Relaxed structures: P63/mmc NiSb(10-11) on Pn-3m SiC2N4(110)

5 cells of NiSb(10-11) on 2 of SiC2N4(110), with [2-1-1-3] along [001]; the film is strained by +3.8% and +0.2% in the plane and −1.3% along its normal. The learned potential PET-MAD placed the film on the substrate, for up to three pairs of terminations. DFT then relaxed up to 6 Å on each side of the interface, with the rest of the substrate held and the rest of the film rigid, and the same atoms of each slab alone.

The strained slab of P63/mmc NiSb(10-11) alone (50 Ni and 50 Sb atoms), relaxed in r2SCAN+rVV10:
100
Lattice="6.6394 0 0 0 18.7791 0 0 0 25.6" pbc="T T F"
Ni 5.339 1.262 6.641
Ni 4.011 5.018 6.641
Ni 2.683 8.774 6.641
Ni 1.355 12.53 6.641
Ni 0.027 16.286 6.64
Sb 0.968 1.88 7.268
Sb 6.279 5.635 7.268
Sb 4.951 9.391 7.268
Sb 3.623 13.147 7.268
Sb 2.295 16.903 7.268
Ni 3.128 0.508 7.707
Ni 1.8 4.264 7.707
Ni 0.472 8.02 7.707
Ni 5.784 11.775 7.707
Ni 4.456 15.531 7.707
Sb 4.024 2.915 7.806
Sb 2.696 6.671 7.806
Sb 1.369 10.427 7.806
Sb 0.041 14.182 7.806
Sb 5.352 17.938 7.806
Ni 6.371 3.595 8.975
Ni 5.043 7.351 8.975
Ni 3.716 11.107 8.975
Ni 2.388 14.862 8.975
Ni 1.06 18.618 8.975
Sb 3.298 0.516 10.198
Sb 1.97 4.271 10.198
Sb 0.642 8.027 10.198
Sb 5.954 11.783 10.198
Sb 4.626 15.539 10.198
Ni 4.27 2.923 10.363
Ni 2.942 6.679 10.363
Ni 1.615 10.435 10.363
Ni 0.287 14.191 10.363
Ni 5.598 17.947 10.363
Sb 6.574 1.578 10.543
Sb 5.246 5.334 10.543
Sb 3.918 9.089 10.543
Sb 2.591 12.845 10.543
Sb 1.263 16.601 10.543
Ni 2.182 2.258 11.766
Ni 0.854 6.014 11.766
Ni 6.166 9.769 11.766
Ni 4.838 13.525 11.766
Ni 3.51 17.281 11.766
Sb 4.447 2.96 12.937
Sb 3.119 6.716 12.937
Sb 1.791 10.472 12.937
Sb 0.463 14.227 12.937
Sb 5.775 17.983 12.937
Ni 0.111 1.607 13.159
Ni 5.422 5.363 13.159
Ni 4.094 9.119 13.159
Ni 2.766 12.874 13.159
Ni 1.439 16.63 13.159
Sb 2.412 0.254 13.382
Sb 1.085 4.01 13.382
Sb 6.396 7.765 13.382
Sb 5.068 11.521 13.382
Sb 3.74 15.277 13.382
Ni 4.677 0.948 14.521
Ni 3.349 4.704 14.521
Ni 2.021 8.46 14.521
Ni 0.693 12.216 14.521
Ni 6.005 15.972 14.521
Sb 0.289 1.639 15.768
Sb 5.601 5.395 15.768
Sb 4.273 9.15 15.768
Sb 2.945 12.906 15.768
Sb 1.617 16.662 15.768
Ni 2.615 0.29 15.952
Ni 1.288 4.046 15.952
Ni 6.599 7.802 15.952
Ni 5.271 11.558 15.952
Ni 3.943 15.314 15.952
Sb 3.558 2.69 16.104
Sb 2.23 6.446 16.104
Sb 0.902 10.201 16.104
Sb 6.213 13.957 16.104
Sb 4.886 17.713 16.104
Ni 5.852 3.393 17.336
Ni 4.524 7.148 17.336
Ni 3.196 10.904 17.336
Ni 1.868 14.66 17.336
Ni 0.54 18.416 17.336
Sb 2.889 0.291 18.546
Ni 3.726 2.686 18.529
Sb 1.561 4.047 18.546
Ni 2.398 6.442 18.529
Sb 0.233 7.803 18.546
Ni 1.071 10.198 18.529
Sb 5.544 11.559 18.546
Ni 6.382 13.953 18.529
Sb 4.216 15.314 18.546
Ni 5.054 17.709 18.529
Sb 5.907 1.332 18.952
Sb 4.579 5.088 18.952
Sb 3.251 8.844 18.952
Sb 1.923 12.6 18.952
Sb 0.595 16.355 18.952
